Relaxed structures from a DFT study of the intrinsic stacking fault on (111) in a random fcc Ag0.917Zn0.083 alloy

They can include metastable forms and reference structures, such as a clean host or a free molecule. Learned potentials proposed many of the starting structures, and made any amorphous part.

The alloy (Ag66Zn6), relaxed in r2SCAN:
72
Lattice="8.6639 -5.0021 0 0 10.0042 0 1.444 0.8337 14.1161" pbc="T T T"
Ag 5.773 -1.666 1.191
Ag 8.721 -1.669 1.204
Ag 4.331 0.833 1.174
Ag 7.201 0.818 1.166
Ag 1.459 0.852 1.201
Zn 2.898 3.331 1.195
Ag 5.74 3.337 1.21
Ag 8.645 3.342 1.189
Ag 1.459 5.806 1.203
Ag 4.331 5.829 1.227
Ag 7.214 5.857 1.219
Ag 2.869 8.332 1.203
Ag 4.345 -0.853 3.546
Ag 7.207 -0.849 3.536
Ag 2.894 1.683 3.522
Ag 8.654 1.674 3.523
Ag 7.203 4.206 3.548
Zn 5.782 6.691 3.526
Ag 8.649 -3.329 3.575
Ag 5.771 1.671 3.56
Ag 1.473 4.17 3.559
Ag 4.318 4.191 3.558
Ag 2.911 6.66 3.574
Ag 1.44 9.173 3.557
Ag 7.203 -2.491 5.878
Ag 2.896 0.014 5.899
Ag 5.763 0.029 5.92
Ag 8.669 0.01 5.876
Ag 7.223 2.522 5.894
Ag 1.475 2.551 5.935
Ag 4.297 2.565 5.933
Zn 2.875 5.007 5.898
Ag 5.762 5.037 5.858
Ag 8.687 5.012 5.928
Ag 1.46 7.475 5.897
Ag 4.335 7.484 5.878
Ag 8.654 -1.666 8.245
Ag 5.78 3.338 8.244
Ag 1.473 5.78 8.217
Ag 4.302 5.785 8.206
Ag 7.217 5.838 8.246
Ag 2.89 8.335 8.242
Ag 5.76 -1.665 8.251
Ag 7.221 0.838 8.254
Ag 1.481 0.887 8.291
Ag 4.303 0.897 8.297
Zn 2.892 3.331 8.258
Ag 8.686 3.327 8.259
Ag 8.674 -3.338 10.614
Ag 4.307 -0.817 10.596
Ag 7.218 -0.829 10.631
Ag 8.665 1.64 10.615
Zn 2.893 1.651 10.628
Ag 5.784 1.654 10.645
Ag 1.483 4.103 10.564
Ag 4.309 4.109 10.568
Ag 7.217 4.166 10.6
Ag 2.885 6.65 10.599
Ag 5.755 6.658 10.599
Ag 1.452 9.187 10.607
Ag 1.461 0.843 12.947
Ag 4.342 0.822 12.938
Ag 1.416 5.819 12.947
Ag 5.778 -1.656 12.964
Ag 8.656 -1.635 12.97
Zn 7.213 0.829 12.964
Ag 2.908 3.319 12.952
Ag 5.782 3.321 12.984
Ag 8.645 3.31 12.956
Ag 4.338 5.802 12.982
Ag 7.229 5.843 12.966
Ag 2.881 8.31 12.966

The alloy (Ag66Zn6), relaxed in r2SCAN:
72
Lattice="8.6642 -5.0023 0 0 10.0045 0 -1.444 0.8337 14.1155" pbc="T T T"
Ag 5.805 -3.35 1.228
Ag 4.326 -0.835 1.205
Ag 7.204 -0.838 1.23
Ag -0.025 1.664 1.242
Ag 2.887 1.679 1.201
Ag 5.763 1.699 1.189
Ag 1.438 4.179 1.223
Ag 4.358 4.156 1.204
Zn 7.227 4.164 1.207
Ag -0.027 6.699 1.209
Ag 2.893 6.663 1.222
Ag 1.411 9.168 1.219
Ag -0.017 0.009 3.546
Ag 7.209 2.521 3.536
Ag 5.812 5.016 3.531
Ag 4.374 -2.511 3.566
Zn 7.233 -2.485 3.576
Ag 2.885 -0.019 3.561
Ag 5.778 -0.005 3.565
Ag 1.422 2.502 3.592
Ag 4.306 2.502 3.593
Ag -0.023 4.983 3.576
Ag 2.893 4.977 3.595
Ag 1.452 7.474 3.583
Ag 7.238 -4.144 5.883
Ag 5.811 -1.67 5.889
Ag 1.469 0.84 5.92
Ag 4.32 0.852 5.928
Ag 7.214 0.856 5.918
Ag 0.048 3.335 5.941
Zn 2.893 3.321 5.919
Ag 5.751 3.347 5.917
Ag 4.331 5.807 5.916
Ag 0.007 8.334 5.905
Ag 2.901 8.313 5.918
Ag 1.467 5.773 5.959
Ag 7.227 4.178 8.249
Ag 1.453 -0.83 8.266
Ag 4.341 -0.842 8.253
Ag 7.243 -0.832 8.264
Ag 0.015 1.695 8.286
Ag 2.877 1.724 8.265
Ag 5.76 1.684 8.299
Zn 1.431 4.172 8.282
Ag 4.274 4.151 8.261
Ag 2.873 6.638 8.294
Ag 0.01 6.658 8.268
Ag 5.779 6.664 8.257
Ag 7.215 -2.507 10.633
Ag 0 0.008 10.624
Ag 2.906 0.024 10.6
Ag 5.766 0.017 10.614
Ag 1.501 2.519 10.634
Zn 4.344 2.498 10.621
Ag 7.197 2.505 10.622
Ag 2.907 4.943 10.642
Ag 0.015 4.994 10.592
Ag 5.763 4.976 10.601
Ag 1.444 7.507 10.63
Ag 4.33 7.492 10.622
Ag 4.305 0.894 12.94
Ag 2.893 -1.661 12.974
Ag 5.77 -1.646 12.972
Ag 7.22 0.837 12.977
Ag 1.442 0.853 12.975
Ag 0.017 3.333 12.971
Zn 2.868 3.336 12.978
Ag 5.72 3.348 12.959
Ag 1.463 5.805 12.97
Ag 4.33 5.817 13.002
Ag 7.193 5.827 13.005
Ag -0.002 8.331 12.973

The alloy (Ag66Zn6), relaxed in r2SCAN:
72
Lattice="8.6642 -5.0023 0 0 10.0045 0 0 -1.6674 14.1201" pbc="T T T"
Ag 7.242 -4.218 1.245
Ag 2.87 -1.661 1.199
Ag 5.782 -1.654 1.198
Ag 4.327 0.846 1.181
Ag 7.237 0.858 1.199
Ag 0.007 3.329 1.2
Ag 2.896 3.318 1.197
Ag 5.772 3.323 1.172
Zn 8.65 3.324 1.188
Ag 4.334 5.841 1.21
Ag 1.437 5.851 1.209
Ag 1.405 0.775 1.257
Ag 7.26 2.56 3.511
Ag 1.422 7.553 3.524
Ag 4.331 -2.506 3.558
Ag 7.227 -2.516 3.559
Zn 0.014 0.011 3.581
Ag 2.892 0.012 3.597
Ag 5.768 0.016 3.571
Ag 8.657 0.006 3.568
Ag 1.427 2.477 3.569
Ag 4.337 2.489 3.588
Ag 2.882 4.989 3.57
Ag 5.794 4.996 3.569
Ag 7.254 -4.171 5.887
Ag 2.912 -1.66 5.921
Ag 5.768 -1.639 5.919
Ag 8.658 -1.648 5.926
Ag 1.495 0.837 5.939
Zn 4.341 0.828 5.909
Ag 7.19 0.854 5.91
Ag 5.772 3.312 5.92
Ag 1.452 5.842 5.906
Ag 4.341 5.819 5.921
Ag 0.018 8.364 5.882
Ag 2.907 3.282 5.955
Ag 5.786 -3.338 8.245
Ag 0.003 6.68 8.246
Ag 1.459 -0.806 8.288
Ag 4.322 -0.774 8.257
Ag 7.202 -0.816 8.299
Ag 0.022 1.668 8.263
Zn 2.876 1.672 8.27
Ag 5.718 1.651 8.26
Ag 4.314 4.142 8.295
Ag 1.452 4.159 8.272
Ag 7.222 4.165 8.261
Ag 2.894 6.674 8.271
Ag 8.661 -5.012 10.643
Ag 4.351 -2.475 10.593
Ag 7.212 -2.492 10.616
Ag 2.946 0.016 10.629
Zn 5.789 -0.005 10.619
Ag 8.642 0 10.625
Ag 4.342 2.442 10.631
Ag 1.462 2.484 10.59
Ag 7.205 2.473 10.6
Ag 2.878 5.005 10.644
Ag 5.77 4.998 10.618
Ag 1.442 7.506 10.628
Ag 5.758 -1.615 12.934
Ag 7.169 0.831 12.949
Ag 7.212 -4.175 12.982
Ag 2.892 -1.644 12.968
Ag 1.474 0.813 12.979
Zn 4.323 0.839 12.98
Ag 0.007 3.315 12.962
Ag 2.896 3.307 12.97
Ag 5.753 3.327 12.968
Ag 8.646 3.308 13.006
Ag 1.41 5.839 13.002
Ag 4.323 5.853 12.968

The alloy (Ag66Zn6), relaxed in r2SCAN:
72
Lattice="8.6642 -5.0023 0 0 10.0045 0 1.444 0.8337 14.1147" pbc="T T T"
Ag 8.671 -1.687 1.231
Ag 5.768 -1.64 1.186
Ag 1.406 0.816 1.237
Ag 4.333 0.861 1.179
Ag 7.238 0.855 1.196
Ag 2.92 3.336 1.183
Ag 5.802 3.334 1.18
Zn 8.652 3.315 1.19
Ag 1.445 5.845 1.204
Ag 7.237 5.825 1.234
Ag 4.337 5.854 1.214
Ag 2.846 8.345 1.208
Ag 4.327 -0.825 3.544
Ag 2.854 1.669 3.548
Ag 8.677 1.673 3.526
Ag 7.24 4.169 3.544
Ag 1.412 9.176 3.548
Zn 8.664 -3.319 3.569
Ag 7.235 -0.843 3.556
Ag 5.775 1.681 3.578
Ag 1.452 4.143 3.56
Ag 4.364 4.16 3.579
Ag 2.911 6.66 3.576
Ag 5.813 6.682 3.553
Ag 5.77 -1.675 5.917
Ag 8.673 -1.685 5.888
Ag 1.44 0.841 5.889
Ag 4.342 0.848 5.912
Ag 7.209 0.854 5.913
Zn 5.79 3.333 5.903
Ag 8.63 3.323 5.923
Ag 1.439 5.831 5.91
Ag 7.23 5.818 5.882
Ag 2.887 8.329 5.909
Ag 2.956 3.34 5.952
Ag 4.368 5.785 5.95
Ag 5.763 1.728 8.248
Ag 7.162 4.155 8.249
Ag 8.659 -3.342 8.262
Ag 4.333 -0.83 8.272
Ag 7.223 -0.838 8.251
Ag 2.899 1.692 8.29
Ag 8.647 1.675 8.298
Ag 1.459 4.166 8.263
Zn 4.322 4.178 8.269
Ag 5.762 6.645 8.285
Ag 2.895 6.651 8.267
Ag 1.447 9.173 8.253
Ag 7.212 -2.504 10.62
Ag 2.885 0.005 10.632
Ag 5.792 0.029 10.592
Ag 8.655 0.01 10.619
Ag 1.438 2.493 10.64
Ag 4.391 2.519 10.626
Zn 7.233 2.495 10.608
Ag 5.786 4.945 10.621
Ag 2.904 4.986 10.588
Ag 8.648 4.974 10.598
Ag 1.422 7.499 10.623
Ag 4.324 7.507 10.633
Ag 7.198 0.896 12.927
Ag 8.617 3.332 12.944
Ag 8.657 -1.665 12.982
Ag 5.762 -1.645 12.967
Ag 1.425 0.808 13.004
Ag 4.333 0.862 12.971
Ag 2.915 3.325 12.973
Zn 5.774 3.346 12.971
Ag 1.451 5.815 12.969
Ag 4.345 5.816 12.961
Ag 7.197 5.831 12.966
Ag 2.855 8.339 12.995

The alloy (Ag66Zn6), relaxed in r2SCAN:
72
Lattice="8.6642 -5.0023 0 0 10.0045 0 -1.444 0.8337 14.1132" pbc="T T T"
Ag 7.236 -4.176 1.219
Ag 5.767 -1.643 1.183
Ag 1.407 0.823 1.24
Ag 4.325 0.859 1.185
Ag 7.233 0.857 1.204
Ag 0.001 3.315 1.221
Ag 2.911 3.332 1.183
Ag 5.794 3.333 1.188
Ag 1.435 5.847 1.201
Ag 4.332 5.851 1.217
Zn -0.012 8.324 1.189
Ag 2.844 8.343 1.205
Ag 5.813 -3.339 3.549
Ag 1.423 -0.821 3.536
Ag 4.325 -0.843 3.539
Ag 1.426 4.149 3.549
Ag 7.251 4.183 3.519
Ag -0.002 6.688 3.533
Ag 7.229 -0.844 3.552
Zn 0.002 1.681 3.568
Ag 2.864 1.674 3.574
Ag 5.75 1.674 3.578
Ag 4.334 4.149 3.577
Ag 2.891 6.654 3.569
Ag 7.234 -2.511 5.881
Ag 0.006 0.028 5.876
Ag 2.914 0.028 5.91
Ag 5.771 0.016 5.906
Ag 1.463 2.511 5.919
Zn 4.338 2.491 5.9
Ag 7.202 2.507 5.902
Ag 0.017 5.007 5.93
Ag 2.888 4.96 5.936
Ag 5.758 4.965 5.909
Ag 1.447 7.519 5.899
Ag 4.336 7.491 5.904
Ag 4.335 -0.859 8.26
Ag 1.454 -0.827 8.259
Ag 7.238 -0.838 8.258
Ag 0.031 1.705 8.275
Ag 2.903 1.706 8.256
Ag 5.757 1.68 8.256
Ag 4.314 4.138 8.266
Zn 1.432 4.174 8.268
Ag 7.248 4.18 8.256
Ag 2.867 6.625 8.271
Ag 0.008 6.656 8.266
Ag 5.785 6.658 8.26
Ag 7.219 -2.51 10.631
Ag 0.005 0.008 10.629
Ag 2.906 0.023 10.599
Ag 5.765 0.016 10.61
Ag 1.508 2.516 10.622
Zn 4.352 2.494 10.609
Ag 7.194 2.498 10.615
Ag 2.904 4.943 10.619
Ag 0.019 4.985 10.582
Ag 5.77 4.977 10.609
Ag 1.438 7.507 10.628
Ag 4.324 7.492 10.62
Ag 4.309 0.896 12.93
Ag 5.728 3.335 12.95
Ag 5.768 -1.665 12.97
Ag 2.873 -1.649 12.967
Ag 7.224 0.814 12.96
Ag 1.447 0.862 12.972
Ag 0.027 3.324 12.964
Zn 2.887 3.346 12.965
Ag 1.455 5.816 12.958
Ag 4.307 5.827 12.968
Ag 7.206 5.814 13
Ag -0.034 8.34 12.989

The alloy (Ag66Zn6), relaxed in r2SCAN:
72
Lattice="8.6642 -5.0023 0 0 10.0045 0 0 -1.6674 14.116" pbc="T T T"
Ag 7.239 -4.174 1.214
Ag 2.842 -1.668 1.202
Ag 5.767 -1.646 1.172
Ag 1.408 0.819 1.241
Ag 4.325 0.858 1.178
Ag 7.231 0.858 1.195
Ag 0.005 3.315 1.227
Ag 2.913 3.331 1.18
Ag 5.795 3.333 1.181
Zn 8.653 3.317 1.178
Ag 1.436 5.844 1.21
Ag 4.335 5.85 1.222
Ag 5.823 -3.334 3.549
Ag 1.425 -0.828 3.537
Ag 4.329 -0.847 3.529
Ag 7.228 -0.841 3.542
Ag 8.66 1.687 3.524
Ag 7.256 4.183 3.511
Zn 0.011 1.685 3.573
Ag 2.869 1.67 3.57
Ag 5.751 1.671 3.571
Ag 1.433 4.145 3.557
Ag 4.339 4.145 3.573
Ag 2.897 6.648 3.58
Ag 4.351 -2.513 5.908
Ag 7.253 -2.498 5.882
Ag 0.012 0.02 5.87
Ag 2.912 0.003 5.896
Ag 5.766 0.018 5.899
Ag 8.661 0.019 5.898
Ag 1.496 2.497 5.924
Zn 4.333 2.487 5.904
Ag 7.194 2.509 5.896
Ag 2.912 4.94 5.942
Ag 5.778 4.984 5.889
Ag 1.446 7.499 5.9
Ag 7.219 -4.164 8.249
Ag 4.317 0.875 8.248
Ag 0.04 3.334 8.244
Ag 5.709 3.339 8.22
Ag 8.648 3.336 8.246
Ag 2.881 -1.664 8.253
Ag 5.783 -1.639 8.27
Ag 1.458 0.84 8.266
Ag 7.202 0.83 8.281
Zn 2.887 3.333 8.269
Ag 1.454 5.813 8.26
Ag 4.32 5.826 8.264
Ag 4.344 -2.492 10.603
Ag 7.211 -2.478 10.607
Ag 0.016 -0.001 10.621
Ag 2.956 -0.004 10.647
Zn 5.778 0.002 10.598
Ag 8.624 0.001 10.623
Ag 1.462 2.505 10.586
Ag 4.347 2.46 10.619
Ag 7.206 2.495 10.601
Ag 2.881 4.974 10.597
Ag 5.783 4.999 10.615
Ag 1.446 7.499 10.619
Ag 5.752 -1.605 12.925
Ag 7.168 0.838 12.943
Ag 7.218 -4.164 12.968
Ag 2.886 -1.649 12.979
Ag 1.47 0.826 12.972
Zn 4.331 0.847 12.963
Ag 0.003 3.316 12.969
Ag 2.899 3.317 12.968
Ag 5.752 3.332 12.971
Ag 8.652 3.314 12.997
Ag 1.411 5.833 12.985
Ag 4.313 5.848 12.959

The alloy (Ag66Zn6), relaxed in r2SCAN:
72
Lattice="8.6642 -5.0023 0 0 10.0045 0 1.444 0.8337 14.1178" pbc="T T T"
Ag 8.665 -1.685 1.227
Ag 5.771 -1.648 1.179
Ag 1.416 0.821 1.233
Ag 4.324 0.858 1.171
Ag 7.233 0.85 1.204
Ag 2.913 3.335 1.178
Ag 5.793 3.334 1.19
Zn 8.668 3.32 1.183
Ag 7.242 5.827 1.207
Ag 1.436 5.852 1.199
Ag 4.338 5.851 1.218
Ag 2.853 8.351 1.19
Ag 4.331 -0.847 3.531
Ag 8.662 1.687 3.53
Ag 1.432 4.15 3.549
Ag 7.258 4.183 3.51
Ag 5.823 6.666 3.548
Ag 1.429 9.177 3.529
Zn 8.675 -3.316 3.568
Ag 7.228 -0.843 3.552
Ag 2.87 1.671 3.565
Ag 5.75 1.671 3.57
Ag 4.339 4.147 3.573
Ag 2.897 6.651 3.566
Ag 7.253 -2.507 5.881
Ag 2.913 0.005 5.895
Ag 5.765 0.018 5.904
Ag 8.659 0.018 5.903
Ag 1.491 2.504 5.914
Zn 4.335 2.493 5.901
Ag 7.192 2.51 5.898
Ag 2.91 4.94 5.935
Ag 5.775 4.972 5.899
Ag 8.677 5.023 5.866
Ag 1.45 7.501 5.896
Ag 4.345 7.481 5.9
Ag 5.78 -1.674 8.237
Ag 8.685 -1.67 8.248
Ag 1.446 0.853 8.248
Ag 4.32 0.886 8.24
Ag 5.714 3.313 8.249
Ag 8.658 3.341 8.238
Ag 1.455 5.821 8.25
Ag 7.202 0.844 8.28
Zn 2.869 3.343 8.257
Ag 4.313 5.805 8.272
Ag 7.214 5.818 8.25
Ag 2.894 8.341 8.251
Ag 8.646 -3.348 10.617
Ag 4.344 -0.795 10.595
Ag 7.213 -0.815 10.606
Ag 2.895 1.679 10.572
Zn 5.781 1.654 10.602
Ag 8.656 1.662 10.599
Ag 4.348 4.112 10.628
Ag 7.176 4.104 10.633
Ag 1.463 4.156 10.582
Ag 2.894 6.679 10.62
Ag 5.769 6.671 10.596
Ag 1.434 9.174 10.604
Ag 4.36 0.895 12.918
Ag 7.188 0.894 12.927
Ag 5.764 -1.661 12.964
Ag 8.658 -1.665 12.961
Ag 1.453 0.826 12.986
Ag 2.9 3.334 12.98
Zn 5.776 3.345 12.966
Ag 8.662 3.347 12.989
Ag 1.437 5.825 12.961
Ag 4.341 5.815 12.964
Ag 7.196 5.814 12.962
Ag 2.88 8.352 12.98
